Relaxed structures from a DFT study of GaEt3 adsorbed on fluorinated monoclinic HfO2(001), with 7.6 bridging F per nm²

They can include metastable forms and reference structures, such as a clean host or a free molecule. Learned potentials proposed many of the starting structures, and made any amorphous part.

A slab (C6F16GaH15Hf32O56), relaxed in r2SCAN+rVV10 with the first 28 atoms held:
126
Lattice="10.179 0 0 0 10.3684 0 0 0 31" pbc="T T F"
F 4.031 1.17 5
F 9.121 1.17 5
F 4.032 6.354 5
F 9.121 6.354 5
O 4.256 3.743 5.235
O 9.346 3.743 5.235
O 4.256 8.927 5.235
O 9.346 8.927 5.235
F 1.398 0.967 5.609
F 6.487 0.967 5.609
F 1.398 6.151 5.609
F 6.488 6.151 5.609
Hf 3.034 4.912 6.149
Hf 8.123 4.912 6.149
Hf 3.034 10.096 6.149
Hf 8.123 10.096 6.149
Hf 0.001 2.387 6.374
Hf 5.09 2.387 6.374
Hf 0.001 7.572 6.374
Hf 5.09 7.572 6.374
O 1.676 3.53 6.748
O 6.765 3.53 6.748
O 1.676 8.714 6.748
O 6.765 8.714 6.748
O 3.606 1.24 7.465
O 8.695 1.24 7.466
O 3.606 6.424 7.466
O 8.695 6.424 7.465
O 4.037 3.89 7.774
O 9.129 3.889 7.771
O 4.038 9.072 7.765
O 9.127 9.073 7.766
O 0.851 1.601 8.262
O 5.942 1.6 8.264
O 0.853 6.783 8.267
O 5.938 6.785 8.271
Hf 2.456 2.779 8.667
Hf 7.549 2.777 8.665
Hf 2.464 7.956 8.664
Hf 7.551 7.957 8.661
Hf 4.707 0.225 9.106
Hf 9.792 0.227 9.108
Hf 4.711 5.408 9.12
Hf 9.807 5.406 9.118
O 6.369 4.229 9.444
O 1.269 9.403 9.44
O 6.358 9.4 9.444
O 1.282 4.226 9.458
O 3.138 1.324 10.049
O 8.226 1.325 10.053
O 3.137 6.507 10.072
O 8.231 6.508 10.06
O 8.714 3.845 10.347
O 3.615 9.02 10.331
O 8.699 9.028 10.336
O 3.622 3.848 10.355
O 5.476 0.94 10.948
O 0.396 0.953 10.94
O 0.395 6.128 10.966
O 5.477 6.119 10.974
Hf 7.151 4.942 11.296
Hf 2.068 4.954 11.316
Hf 2.056 10.137 11.263
Hf 7.132 10.122 11.281
Hf 4.305 2.408 11.732
Hf 9.392 2.401 11.73
Hf 4.279 7.572 11.745
Hf 9.357 7.57 11.726
O 0.859 3.533 12.106
O 5.958 3.516 12.087
O 5.9 8.736 12.121
O 0.8 8.758 12.107
O 2.719 1.294 12.627
O 7.811 1.278 12.63
O 2.69 6.486 12.689
O 7.781 6.466 12.652
O 8.275 3.944 12.941
O 3.147 9.135 12.887
O 8.236 9.114 12.915
O 3.194 3.97 12.96
O 5.084 1.635 13.64
O 10.165 1.635 13.645
O 10.113 6.863 13.642
O 5.017 6.863 13.692
Hf 1.624 7.986 13.947
Hf 6.783 2.745 13.991
Hf 1.68 2.752 13.991
Hf 6.742 7.953 14.013
Hf 3.727 0.261 14.238
Hf 8.808 0.252 14.249
Hf 8.799 5.455 14.318
Hf 3.724 5.461 14.392
F 5.378 4.155 14.644
F 0.283 4.175 14.705
F 0.287 9.408 14.768
F 5.379 9.411 14.767
O 2.498 1.399 15.172
O 7.588 1.403 15.18
O 2.307 6.597 15.208
O 7.498 6.585 15.184
F 2.747 9.127 15.324
F 2.701 3.945 15.396
F 7.799 3.965 15.403
F 7.842 9.145 15.383
H 5.262 5.842 16.103
H 10.151 6.254 16.113
C 4.583 5.712 16.967
H 4.366 3.53 17.059
C 9.998 5.877 17.143
H 9.14 5.196 17.163
Ga 2.655 6.414 17.218
H 4.43 9.044 17.209
H 1.236 4.237 17.26
C 4.852 4.342 17.603
H 5.026 6.493 17.599
H 1.871 8.806 17.602
H 5.92 4.12 17.661
C 1.112 5.242 17.664
H 9.706 6.768 17.703
C 2.624 8.19 18.101
C 3.95 8.944 18.186
H 4.454 4.314 18.62
H 3.828 9.953 18.593
H 1.036 5.14 18.751
H 4.665 8.428 18.832
H 2.236 8.013 19.111

A slab (C6F16GaH15Hf32O56), relaxed in r2SCAN+rVV10 with the first 28 atoms held:
126
Lattice="10.179 0 0 0 10.3684 0 0 0 31" pbc="T T F"
F 4.031 1.17 5
F 9.121 1.17 5
F 4.032 6.354 5
F 9.121 6.354 5
O 4.256 3.743 5.235
O 9.346 3.743 5.235
O 4.256 8.927 5.235
O 9.346 8.927 5.235
F 1.398 0.967 5.609
F 6.487 0.967 5.609
F 1.398 6.151 5.609
F 6.488 6.151 5.609
Hf 3.034 4.912 6.149
Hf 8.123 4.912 6.149
Hf 3.034 10.096 6.149
Hf 8.123 10.096 6.149
Hf 0.001 2.387 6.374
Hf 5.09 2.387 6.374
Hf 0.001 7.572 6.374
Hf 5.09 7.572 6.374
O 1.676 3.53 6.748
O 6.765 3.53 6.748
O 1.676 8.714 6.748
O 6.765 8.714 6.748
O 3.606 1.24 7.465
O 8.695 1.24 7.466
O 3.606 6.424 7.466
O 8.695 6.424 7.465
O 4.037 3.89 7.774
O 9.129 3.889 7.772
O 4.038 9.072 7.765
O 9.127 9.073 7.766
O 0.851 1.601 8.262
O 5.942 1.6 8.263
O 0.853 6.783 8.267
O 5.938 6.785 8.27
Hf 2.456 2.779 8.667
Hf 7.549 2.777 8.666
Hf 2.463 7.957 8.664
Hf 7.551 7.957 8.662
Hf 4.707 0.225 9.107
Hf 9.792 0.228 9.108
Hf 4.71 5.408 9.121
Hf 9.807 5.406 9.118
O 6.368 4.229 9.444
O 1.268 9.403 9.44
O 6.357 9.401 9.444
O 1.281 4.226 9.458
O 3.137 1.324 10.049
O 8.225 1.325 10.054
O 3.136 6.507 10.072
O 8.23 6.508 10.06
O 8.713 3.846 10.348
O 3.614 9.021 10.331
O 8.698 9.029 10.336
O 3.621 3.849 10.356
O 5.476 0.942 10.948
O 0.395 0.954 10.94
O 0.395 6.129 10.966
O 5.477 6.12 10.973
Hf 7.15 4.942 11.297
Hf 2.067 4.954 11.316
Hf 2.055 10.138 11.263
Hf 7.131 10.123 11.281
Hf 4.305 2.408 11.733
Hf 9.391 2.401 11.731
Hf 4.278 7.573 11.745
Hf 9.356 7.571 11.726
O 0.858 3.534 12.106
O 5.956 3.518 12.088
O 5.898 8.737 12.121
O 0.799 8.759 12.106
O 2.718 1.296 12.627
O 7.81 1.279 12.631
O 2.689 6.487 12.689
O 7.78 6.467 12.652
O 8.274 3.945 12.941
O 3.146 9.136 12.887
O 8.235 9.115 12.915
O 3.193 3.971 12.96
O 5.083 1.635 13.64
O 10.164 1.636 13.645
O 10.111 6.864 13.642
O 5.017 6.863 13.692
Hf 1.623 7.987 13.946
Hf 6.781 2.747 13.993
Hf 1.679 2.754 13.991
Hf 6.741 7.955 14.013
Hf 3.725 0.263 14.238
Hf 8.806 0.253 14.249
Hf 8.797 5.457 14.319
Hf 3.722 5.462 14.392
F 5.374 4.154 14.648
F 0.28 4.176 14.706
F 0.284 9.409 14.768
F 5.376 9.411 14.767
O 2.497 1.403 15.172
O 7.587 1.406 15.18
O 2.306 6.599 15.207
O 7.496 6.587 15.185
F 2.743 9.13 15.323
F 2.699 3.948 15.397
F 7.796 3.967 15.403
F 7.839 9.148 15.384
H 5.257 5.841 16.106
H 10.148 6.264 16.109
C 4.579 5.716 16.973
H 4.354 3.535 17.066
C 9.995 5.889 17.14
H 9.134 5.211 17.161
Ga 2.652 6.422 17.218
H 4.424 9.051 17.193
H 1.231 4.248 17.255
C 4.843 4.346 17.609
H 5.027 6.496 17.602
H 1.863 8.814 17.593
H 5.91 4.12 17.668
C 1.107 5.251 17.661
H 9.705 6.782 17.698
C 2.619 8.202 18.092
C 3.944 8.959 18.17
H 4.444 4.32 18.626
H 3.821 9.97 18.569
H 1.03 5.147 18.747
H 4.659 8.449 18.822
H 2.233 8.03 19.104

A slab (C6F16GaH15Hf32O56), relaxed in r2SCAN+rVV10 with the first 28 atoms held:
126
Lattice="10.179 0 0 0 10.3684 0 0 0 31" pbc="T T F"
F 4.031 1.17 5
F 9.121 1.17 5
F 4.032 6.354 5
F 9.121 6.354 5
O 4.256 3.743 5.235
O 9.346 3.743 5.235
O 4.256 8.927 5.235
O 9.346 8.927 5.235
F 1.398 0.967 5.609
F 6.487 0.967 5.609
F 1.398 6.151 5.609
F 6.488 6.151 5.609
Hf 3.034 4.912 6.149
Hf 8.123 4.912 6.149
Hf 3.034 10.096 6.149
Hf 8.123 10.096 6.149
Hf 0.001 2.387 6.374
Hf 5.09 2.387 6.374
Hf 0.001 7.572 6.374
Hf 5.09 7.572 6.374
O 1.676 3.53 6.748
O 6.765 3.53 6.748
O 1.676 8.714 6.748
O 6.765 8.714 6.748
O 3.606 1.24 7.465
O 8.695 1.24 7.466
O 3.606 6.424 7.466
O 8.695 6.424 7.465
O 4.039 3.889 7.772
O 9.127 3.891 7.773
O 4.037 9.073 7.767
O 9.128 9.072 7.765
O 0.852 1.601 8.265
O 5.94 1.601 8.263
O 0.849 6.786 8.271
O 5.942 6.783 8.267
Hf 2.459 2.777 8.667
Hf 7.547 2.777 8.666
Hf 2.461 7.958 8.663
Hf 7.553 7.956 8.663
Hf 4.702 0.228 9.109
Hf 9.797 0.224 9.107
Hf 4.714 5.407 9.117
Hf 9.801 5.408 9.12
O 1.28 4.229 9.447
O 1.269 9.402 9.445
O 6.358 9.403 9.441
O 6.368 4.225 9.454
O 8.228 1.324 10.05
O 3.136 1.326 10.054
O 3.139 6.509 10.061
O 8.227 6.508 10.068
O 3.625 3.847 10.349
O 3.61 9.029 10.338
O 8.705 9.022 10.332
O 8.71 3.847 10.351
O 5.483 0.951 10.944
O 0.387 0.94 10.951
O 0.387 6.119 10.976
O 5.483 6.128 10.964
Hf 2.063 4.945 11.301
Hf 7.151 4.951 11.305
Hf 2.046 10.124 11.284
Hf 7.143 10.137 11.266
Hf 4.303 2.403 11.735
Hf 9.395 2.406 11.73
Hf 4.268 7.571 11.731
Hf 9.373 7.578 11.741
O 0.865 3.522 12.092
O 5.949 3.532 12.108
O 0.815 8.735 12.12
O 5.894 8.754 12.11
O 2.721 1.281 12.633
O 7.808 1.296 12.627
O 2.693 6.469 12.654
O 7.783 6.483 12.677
O 3.187 3.947 12.944
O 8.278 3.968 12.949
O 3.149 9.118 12.918
O 8.236 9.136 12.888
O 10.162 1.652 13.646
O 5.023 6.867 13.645
O 5.075 1.642 13.652
O 10.101 6.874 13.698
Hf 1.689 2.751 13.995
Hf 6.774 2.75 14
Hf 1.653 7.951 14.02
Hf 6.717 7.985 13.957
Hf 8.817 0.26 14.238
Hf 3.719 0.254 14.254
Hf 3.715 5.455 14.331
Hf 8.8 5.457 14.345
F 0.298 4.19 14.659
F 5.398 4.182 14.707
F 0.309 9.437 14.756
F 5.393 9.418 14.766
O 2.487 1.397 15.177
O 7.576 1.387 15.172
O 2.399 6.575 15.182
O 7.395 6.571 15.191
F 7.875 9.107 15.329
F 7.856 3.937 15.406
F 2.716 3.951 15.402
F 2.77 9.136 15.388
H 4.992 6.294 16.1
H 10.087 5.644 16.258
H 3.985 5.128 17.05
H 0.098 8.075 16.983
C 4.817 5.84 17.098
H 6.292 4.252 17.189
C 9.583 6.011 17.174
Ga 7.612 6.493 17.259
H 6.368 8.726 17.498
C 6.116 5.233 17.627
C 0.239 7.212 17.64
H 4.466 6.687 17.691
H 1.308 6.991 17.67
H 9.733 5.154 17.84
H 8.052 8.974 17.872
C 7.221 8.283 18.024
H 10.107 7.535 18.635
H 6.015 5.082 18.706
C 6.897 8.158 19.516
H 6.043 7.499 19.692
H 6.658 9.124 19.971
H 7.737 7.74 20.08

A slab (C6F16GaH15Hf32O56), relaxed in r2SCAN+rVV10 with the first 28 atoms held:
126
Lattice="10.179 0 0 0 10.3684 0 0 0 31" pbc="T T F"
F 4.031 1.17 5
F 9.121 1.17 5
F 4.032 6.354 5
F 9.121 6.354 5
O 4.256 3.743 5.235
O 9.346 3.743 5.235
O 4.256 8.927 5.235
O 9.346 8.927 5.235
F 1.398 0.967 5.609
F 6.487 0.967 5.609
F 1.398 6.151 5.609
F 6.488 6.151 5.609
Hf 3.034 4.912 6.149
Hf 8.123 4.912 6.149
Hf 3.034 10.096 6.149
Hf 8.123 10.096 6.149
Hf 0.001 2.387 6.374
Hf 5.09 2.387 6.374
Hf 0.001 7.572 6.374
Hf 5.09 7.572 6.374
O 1.676 3.53 6.748
O 6.765 3.53 6.748
O 1.676 8.714 6.748
O 6.765 8.714 6.748
O 3.606 1.24 7.465
O 8.695 1.24 7.466
O 3.606 6.424 7.466
O 8.695 6.424 7.465
O 4.037 3.89 7.773
O 9.128 3.889 7.772
O 4.037 9.072 7.766
O 9.128 9.073 7.766
O 0.851 1.6 8.263
O 5.94 1.602 8.264
O 0.853 6.782 8.267
O 5.939 6.786 8.269
Hf 2.458 2.777 8.666
Hf 7.548 2.777 8.666
Hf 2.462 7.957 8.665
Hf 7.552 7.957 8.662
Hf 4.706 0.225 9.108
Hf 9.794 0.226 9.109
Hf 4.712 5.409 9.12
Hf 9.803 5.407 9.117
O 6.369 4.23 9.446
O 1.269 9.402 9.443
O 6.361 9.404 9.441
O 1.278 4.223 9.455
O 3.138 1.326 10.051
O 8.227 1.325 10.052
O 3.136 6.509 10.076
O 8.232 6.508 10.059
O 8.712 3.847 10.349
O 3.614 9.026 10.335
O 8.704 9.026 10.337
O 3.62 3.849 10.351
O 0.391 0.946 10.948
O 5.479 0.945 10.947
O 0.394 6.125 10.966
O 5.48 6.125 10.968
Hf 2.06 4.946 11.305
Hf 7.153 4.948 11.3
Hf 2.05 10.129 11.274
Hf 7.138 10.126 11.276
Hf 4.301 2.404 11.729
Hf 9.389 2.403 11.732
Hf 4.281 7.576 11.741
Hf 9.371 7.574 11.733
O 0.854 3.533 12.106
O 5.947 3.528 12.091
O 0.819 8.739 12.115
O 5.9 8.742 12.109
O 2.716 1.287 12.628
O 7.807 1.284 12.629
O 7.795 6.474 12.65
O 2.683 6.473 12.698
O 8.272 3.95 12.945
O 3.182 3.957 12.948
O 3.151 9.123 12.905
O 8.24 9.123 12.909
O 5.074 1.646 13.64
O 10.159 1.647 13.65
O 5.025 6.862 13.658
O 10.128 6.858 13.666
Hf 1.675 2.757 13.999
Hf 6.771 2.754 13.988
Hf 1.648 7.966 13.99
Hf 6.743 7.961 13.998
Hf 3.725 0.264 14.241
Hf 8.804 0.26 14.248
Hf 3.714 5.463 14.338
Hf 8.793 5.46 14.336
F 0.285 4.178 14.713
F 5.368 4.186 14.665
F 0.31 9.43 14.726
F 5.388 9.415 14.764
O 2.498 1.41 15.173
O 7.571 1.402 15.173
O 7.463 6.583 15.17
O 2.416 6.627 15.271
F 2.713 3.969 15.401
F 7.772 3.956 15.398
F 2.776 9.144 15.353
F 7.864 9.137 15.378
H 4.985 6.35 16.051
H 9.952 6.381 16.08
H 4.31 4.864 16.853
H 9.036 5.039 16.899
C 4.833 5.814 17.007
C 9.743 5.864 17.04
H 0.702 9.037 17.036
H 1.261 4.524 17.211
H 5.858 5.559 17.288
Ga 2.173 6.938 17.522
H 9.215 6.629 17.612
H 2.99 10.027 17.622
C 0.883 5.436 17.672
C 1.292 8.684 17.886
C 4.087 6.716 17.974
H 4.587 7.686 18.049
C 2.235 9.784 18.372
H 1.706 0.346 18.605
H 0.713 5.211 18.73
H 0.555 8.459 18.668
H 4.123 6.274 18.976
H 2.768 9.481 19.277

A slab (C6F16GaH15Hf32O56), relaxed in r2SCAN+rVV10 with the first 28 atoms held:
126
Lattice="10.179 0 0 0 10.3684 0 0 0 31" pbc="T T F"
F 4.031 1.17 5
F 9.121 1.17 5
F 4.032 6.354 5
F 9.121 6.354 5
O 4.256 3.743 5.235
O 9.346 3.743 5.235
O 4.256 8.927 5.235
O 9.346 8.927 5.235
F 1.398 0.967 5.609
F 6.487 0.967 5.609
F 1.398 6.151 5.609
F 6.488 6.151 5.609
Hf 3.034 4.912 6.149
Hf 8.123 4.912 6.149
Hf 3.034 10.096 6.149
Hf 8.123 10.096 6.149
Hf 0.001 2.387 6.374
Hf 5.09 2.387 6.374
Hf 0.001 7.572 6.374
Hf 5.09 7.572 6.374
O 1.676 3.53 6.748
O 6.765 3.53 6.748
O 1.676 8.714 6.748
O 6.765 8.714 6.748
O 3.606 1.24 7.465
O 8.695 1.24 7.466
O 3.606 6.424 7.466
O 8.695 6.424 7.465
O 4.036 3.888 7.771
O 9.127 3.889 7.769
O 4.036 9.074 7.773
O 9.127 9.073 7.773
O 0.854 1.597 8.264
O 5.942 1.598 8.263
O 0.853 6.782 8.262
O 5.943 6.781 8.262
Hf 2.46 2.775 8.667
Hf 7.55 2.773 8.663
Hf 2.457 7.962 8.667
Hf 7.548 7.958 8.665
Hf 4.708 0.227 9.114
Hf 9.801 0.226 9.117
Hf 4.706 5.41 9.111
Hf 9.797 5.412 9.111
O 6.356 4.214 9.449
O 6.364 9.408 9.446
O 1.269 4.217 9.453
O 1.272 9.402 9.459
O 3.141 1.327 10.06
O 8.232 1.326 10.056
O 3.139 6.512 10.056
O 8.231 6.511 10.052
O 3.615 3.848 10.349
O 8.704 3.848 10.342
O 3.618 9.034 10.353
O 8.709 9.034 10.354
O 0.399 6.141 10.948
O 5.484 6.135 10.945
O 0.4 0.953 10.959
O 5.487 0.95 10.956
Hf 2.053 4.946 11.291
Hf 7.138 4.944 11.282
Hf 2.061 10.135 11.304
Hf 7.14 10.126 11.291
Hf 4.292 2.397 11.741
Hf 9.38 2.401 11.73
Hf 4.288 7.581 11.731
Hf 9.394 7.587 11.735
O 0.815 3.571 12.127
O 5.909 3.568 12.131
O 0.834 8.748 12.129
O 5.929 8.719 12.1
O 7.798 1.281 12.64
O 2.712 6.473 12.644
O 7.811 6.462 12.63
O 2.712 1.293 12.654
O 3.157 3.942 12.932
O 8.248 3.93 12.923
O 3.173 9.133 12.952
O 8.251 9.116 12.952
O 5.077 6.81 13.635
O 5.058 1.667 13.657
O 10.137 1.672 13.658
O 10.167 6.84 13.652
Hf 1.658 2.78 14.017
Hf 6.751 2.785 14.015
Hf 6.749 7.929 13.991
Hf 1.673 7.963 14.024
Hf 8.824 5.446 14.25
Hf 3.712 0.285 14.322
Hf 8.807 0.281 14.265
Hf 3.715 5.447 14.276
F 0.271 9.411 14.742
F 5.37 9.366 14.696
F 0.288 4.225 14.78
F 5.371 4.215 14.783
O 2.41 1.415 15.185
O 7.572 1.437 15.184
O 2.481 6.607 15.186
O 7.623 6.629 15.169
F 2.744 3.976 15.402
F 7.821 4.003 15.39
F 2.718 9.167 15.419
F 7.743 9.197 15.425
H 5.184 1.08 16.038
H 5.147 7.437 16.273
H 9.701 7.889 16.765
H 9.516 0.099 17.131
C 4.832 0.855 17.059
H 4.197 10.331 17.051
H 4.203 1.697 17.358
C 5.156 7.303 17.361
H 4.856 6.266 17.557
H 7.263 6.917 17.639
H 0.912 8.593 17.602
H 4.353 7.943 17.734
C 10.013 8.417 17.673
Ga 7.249 9.458 17.719
C 6.072 0.676 17.934
H 6.692 1.574 17.868
C 9.212 9.705 17.869
C 6.514 7.636 17.976
H 9.847 7.726 18.504
H 9.461 10.164 18.832
H 5.742 0.608 18.979
H 6.449 7.512 19.065
